Relaxed point defects in Ga2SiTe (I-42d)

Each is one defect in a periodic cell, named by the atoms that it adds and removes. Nearby atoms may have rearranged, and its site needn't be the most stable one. Unless it was free, the lattice is the bulk crystal's, which may come from another functional.

Ga in place of one Te atom (Ga25Si12Te11, charge -1), relaxed in r2SCAN:
48
Lattice="2.9538 -8.8615 -5.9131 2.9538 8.8615 -5.9131 8.8615 -2.9538 5.9131" pbc="T T T"
Si 5.867 -2.961 -8.899
Ga 4.398 -4.13 -7.391
Ga 7.188 -1.621 -7.421
Ga 4.661 1.564 -7.385
Si 2.959 -8.861 -5.908
Te 5.909 -5.907 -5.943
Si 2.97 -2.924 -5.884
Si 8.732 -2.849 -5.918
Te 11.813 -0.008 -5.909
Si 3.096 2.856 -5.903
Si 8.865 2.92 -5.854
Te 5.921 5.893 -5.901
Ga 5.903 0.008 -5.717
Ga 4.286 -1.396 -4.559
Ga 7.557 1.365 -4.553
Ga 13.54 -4.447 -4.478
Ga 4.146 -7.361 -4.447
Ga 7.645 -4.394 -4.422
Ga 10.016 -1.462 -4.418
Ga 4.184 4.401 -4.414
Te 5.896 -8.848 -2.968
Si 2.969 -5.901 -2.956
Si 8.863 -5.892 -2.971
Te 11.806 -2.959 -2.987
Si 2.976 -0.077 -2.982
Si 8.866 0.05 -2.969
Te 5.882 -2.958 -2.942
Te 11.833 2.944 -2.941
Te 5.931 2.961 -2.945
Ga 10.348 -10.625 -1.472
Ga 7.38 -7.068 -1.472
Ga 4.478 -4.764 -1.461
Ga 10.351 -4.73 -1.472
Ga 1.491 -1.182 -1.458
Ga 7.398 -1.175 -1.505
Ga 10.42 1.103 -1.49
Ga 4.419 1.167 -1.512
Ga 7.295 4.807 -1.507
Te 8.838 2.956 -0.051
Te 8.863 -2.947 0.001
Si 5.917 0.013 -0.028
Ga 10.647 -7.376 1.471
Ga 7.083 -4.439 1.492
Ga 4.733 -1.457 1.461
Ga 10.673 -1.511 1.486
Ga 7.09 1.489 1.462
Te 8.873 -0.01 2.924
Si 5.904 -2.928 2.96

Ga in place of one Te atom (Ga25Si12Te11, charge -3), relaxed in r2SCAN:
48
Lattice="2.9538 -8.8615 -5.9131 2.9538 8.8615 -5.9131 8.8615 -2.9538 5.9131" pbc="T T T"
Si 5.906 0.002 -11.795
Te 8.861 -0.015 -8.868
Si 5.975 -2.936 -8.829
Si 5.851 2.951 -8.818
Ga 4.422 -4.086 -7.389
Ga 7.203 -1.608 -7.198
Ga 4.618 1.601 -7.204
Si 8.813 -2.939 -5.974
Si 3.016 2.94 -5.976
Te 5.894 -5.919 -5.926
Si 2.977 -2.896 -5.878
Ga 5.916 0.003 -5.931
Te 11.814 -0.009 -5.902
Si 8.85 2.905 -5.865
Te 5.91 5.901 -5.908
Ga 4.319 -1.293 -4.623
Ga 7.506 1.294 -4.621
Ga 4.12 -7.361 -4.386
Ga 7.686 -4.418 -4.446
Ga 13.59 -4.443 -4.383
Ga 9.999 -1.523 -4.431
Ga 4.098 4.407 -4.416
Si 8.858 -5.913 -2.963
Te 5.894 -2.957 -2.983
Te 11.823 -2.931 -2.954
Si 2.975 -0.061 -3.006
Si 8.85 0.053 -3.021
Te 5.927 2.95 -2.982
Ga 10.332 -10.64 -1.463
Ga 7.37 -7.089 -1.477
Ga 4.476 -4.759 -1.485
Ga 10.376 -4.738 -1.505
Ga 1.481 -1.155 -1.473
Ga 7.407 -1.181 -1.539
Ga 10.348 1.13 -1.486
Ga 4.426 1.176 -1.529
Ga 7.348 4.725 -1.481
Te 8.877 -2.951 -0.012
Si 5.92 -0.003 -0.042
Te 8.866 2.946 -0.004
Ga 10.684 -7.365 1.475
Ga 7.083 -4.435 1.458
Ga 4.723 -1.451 1.469
Ga 10.696 -1.462 1.462
Ga 7.082 1.47 1.466
Te 8.859 -5.903 2.955
Si 5.902 -2.954 2.95
Te 8.858 -0.008 2.953

Ga in place of one Te atom (Ga25Si12Te11, charge +2, atomic moments summing to 0.5 μB), loosely relaxed in r2SCAN:
48
Lattice="2.9538 -8.8615 -5.9131 2.9538 8.8615 -5.9131 8.8615 -2.9538 5.9131" pbc="T T T"
Si 5.878 -2.947 -8.886
Ga 7.439 -1.783 -7.497
Ga 4.456 1.798 -7.464
Ga 4.441 -4.161 -7.396
Te 5.928 -5.893 -5.915
Si 3.006 -2.911 -5.941
Si 8.82 -2.913 -5.88
Ga 5.74 -0.033 -5.926
Si 2.97 2.898 -5.871
Si 8.833 2.916 -5.944
Te 5.912 5.895 -5.904
Ga 4.156 -7.368 -4.472
Ga 13.594 -4.427 -4.49
Ga 10.093 -1.45 -4.469
Ga 7.667 -4.419 -4.405
Ga 4.199 -1.472 -4.394
Ga 4.169 4.423 -4.444
Ga 7.754 1.532 -4.339
Te 5.909 -8.839 -2.971
Si 2.985 -5.886 -2.99
Si 8.886 -5.89 -2.954
Te 11.838 -2.938 -2.973
Si 8.845 -0.08 -2.952
Si 2.957 -0.005 -2.953
Te 5.883 2.921 -2.965
Te 11.812 2.929 -2.967
Si 8.838 5.926 -2.96
Te 5.902 -2.969 -2.937
Ga 10.36 -10.636 -1.494
Ga 7.41 -7.09 -1.484
Ga 4.41 -4.722 -1.467
Ga 10.361 -4.692 -1.48
Ga 1.49 -1.234 -1.473
Ga 4.412 1.175 -1.45
Ga 10.336 1.177 -1.513
Ga 7.353 4.741 -1.513
Ga 7.373 -1.231 -1.439
Te 8.89 -8.854 -0.018
Te 8.838 -2.987 0.022
Si 0.03 0.01 -0.028
Si 5.92 0.014 -0.004
Te 8.847 2.959 -0.017
Ga 10.643 -7.35 1.458
Ga 7.059 -4.461 1.517
Ga 4.731 -1.465 1.462
Ga 10.594 -1.505 1.507
Ga 7.093 1.486 1.48
Te 8.865 0.002 2.946

Ga in place of one Te atom (Ga25Si12Te11, charge -2, atomic moments summing to 0.6 μB), relaxed in r2SCAN:
48
Lattice="2.9538 -8.8615 -5.9131 2.9538 8.8615 -5.9131 8.8615 -2.9538 5.9131" pbc="T T T"
Si 5.911 0.001 -11.809
Si 5.92 -2.944 -8.854
Te 8.854 -0.002 -8.873
Si 5.887 2.961 -8.843
Ga 4.409 -4.107 -7.385
Ga 7.194 -1.616 -7.297
Ga 4.637 1.59 -7.297
Te 5.904 -5.915 -5.929
Si 2.975 -2.908 -5.878
Si 8.78 -2.899 -5.943
Te 11.814 -0.009 -5.902
Si 3.05 2.899 -5.937
Si 8.857 2.916 -5.861
Te 5.913 5.9 -5.902
Ga 5.906 0.008 -5.838
Ga 4.308 -1.346 -4.591
Ga 7.534 1.324 -4.597
Ga 4.127 -7.361 -4.413
Ga 7.674 -4.41 -4.433
Ga 13.573 -4.44 -4.423
Ga 10.006 -1.493 -4.421
Ga 4.131 4.409 -4.413
Si 8.862 -5.906 -2.964
Te 5.893 -2.958 -2.966
Te 11.814 -2.947 -2.97
Si 2.981 -0.071 -2.996
Si 8.856 0.054 -3
Te 5.924 2.951 -2.979
Te 11.817 2.952 -2.954
Ga 10.338 -10.635 -1.466
Ga 7.375 -7.077 -1.472
Ga 4.479 -4.758 -1.475
Ga 10.365 -4.739 -1.488
Ga 1.485 -1.166 -1.471
Ga 7.403 -1.174 -1.526
Ga 10.384 1.11 -1.491
Ga 4.425 1.17 -1.521
Ga 7.313 4.76 -1.498
Te 8.87 -2.949 -0.009
Si 5.919 0.004 -0.036
Te 8.859 2.952 -0.029
Ga 10.667 -7.368 1.472
Ga 7.078 -4.431 1.472
Ga 4.733 -1.454 1.467
Ga 10.686 -1.492 1.477
Ga 7.084 1.479 1.463
Te 8.866 -0.009 2.94
Si 5.9 -2.943 2.958

Ga in place of one Si atom (Ga49Si23Te24, charge -1), relaxed in r2SCAN:
96
Lattice="-8.8615 -8.8615 -5.9131 8.8615 -8.8615 -5.9131 5.9077 -5.9077 11.8261" pbc="T T T"
Ga 1.172 -16.245 -10.344
Si 0.012 -14.756 -8.856
Ga -1.471 -15.947 -7.397
Ga 1.467 -13.581 -7.377
Si 2.943 -14.778 -5.91
Te -5.893 -11.822 -5.92
Te -0.003 -11.796 -5.897
Te 5.895 -11.832 -5.907
Si -2.97 -8.862 -5.908
Si 2.965 -8.863 -5.909
Ga 4.146 -19.197 -4.445
Ga 1.771 -16.253 -4.432
Ga -1.782 -13.29 -4.436
Ga 4.124 -13.295 -4.448
Ga -4.149 -10.338 -4.427
Ga 1.778 -10.329 -4.427
Ga 7.695 -10.335 -4.434
Ga -1.786 -7.384 -4.436
Ga 4.144 -7.384 -4.429
Si 2.955 -17.73 -2.958
Te -0.003 -14.769 -2.954
Te 5.908 -14.767 -2.963
Si -2.954 -11.81 -2.955
Si 2.958 -11.815 -2.955
Te 0 -8.853 -2.951
Si -2.958 -5.902 -2.955
Si 2.956 -5.906 -2.959
Si 8.844 -11.828 -2.942
Te -5.897 -8.858 -2.933
Te 5.896 -8.866 -2.935
Ga 1.474 -18.896 -1.471
Ga 4.435 -16.545 -1.485
Ga -4.432 -12.987 -1.478
Ga 1.477 -12.99 -1.481
Ga 7.388 -13.007 -1.466
Ga -1.475 -10.635 -1.477
Ga 4.428 -10.625 -1.475
Ga 10.333 -10.643 -1.483
Ga -4.433 -7.09 -1.478
Ga 1.476 -7.075 -1.477
Ga -1.475 -4.721 -1.486
Ga 4.425 -4.732 -1.464
Si 5.899 -17.736 0
Te -2.956 -14.756 0
Te 2.972 -14.76 -0.015
Te 8.844 -14.793 -0.003
Si 0 -11.818 0.002
Si 5.905 -11.814 0.002
Si 11.81 -11.814 0.001
Te 2.942 -8.858 0.006
Te 8.86 -8.864 0.002
Te -2.939 -8.844 0
Si 0.003 -5.894 0.002
Si 5.915 -5.916 -0.002
Ga 4.72 -19.211 1.482
Ga 7.08 -16.267 1.482
Ga 1.191 -16.238 1.456
Ga -1.177 -13.29 1.484
Ga 4.736 -13.29 1.485
Ga 10.625 -13.31 1.457
Ga 1.171 -10.338 1.483
Ga 7.089 -10.339 1.477
Ga -1.165 -7.375 1.482
Ga 4.727 -7.384 1.477
Ga 1.183 -4.413 1.478
Si 0.015 -14.782 2.937
Si 11.802 -14.756 2.946
Te -2.956 -11.799 2.938
Te 2.948 -17.723 2.961
Te 8.862 -17.729 2.964
Si 5.906 -14.781 2.96
Te 2.954 -11.815 2.956
Te 8.865 -11.818 2.954
Si -0.003 -8.861 2.965
Si 5.906 -8.863 2.956
Te 2.957 -5.904 2.958
Ga 10.352 -15.954 4.437
Ga -1.479 -15.936 4.42
Ga 4.418 -15.947 4.44
Ga 1.463 -13.589 4.432
Ga 7.392 -13.602 4.43
Ga 13.291 -13.596 4.431
Ga -1.478 -10.051 4.437
Ga 4.433 -10.043 4.437
Ga 1.487 -7.69 4.433
Ga 7.37 -7.676 4.44
Ga -2.951 -14.766 5.91
Te 0.02 -11.796 5.919
Te 5.91 -11.83 5.902
Te 11.797 -11.798 5.907
Si 2.97 -8.851 5.918
Si 8.851 -8.857 5.909
Ga 1.782 -10.33 7.38
Ga 7.673 -10.341 7.387
Ga 4.136 -7.376 7.398
Te 5.915 -8.876 8.85
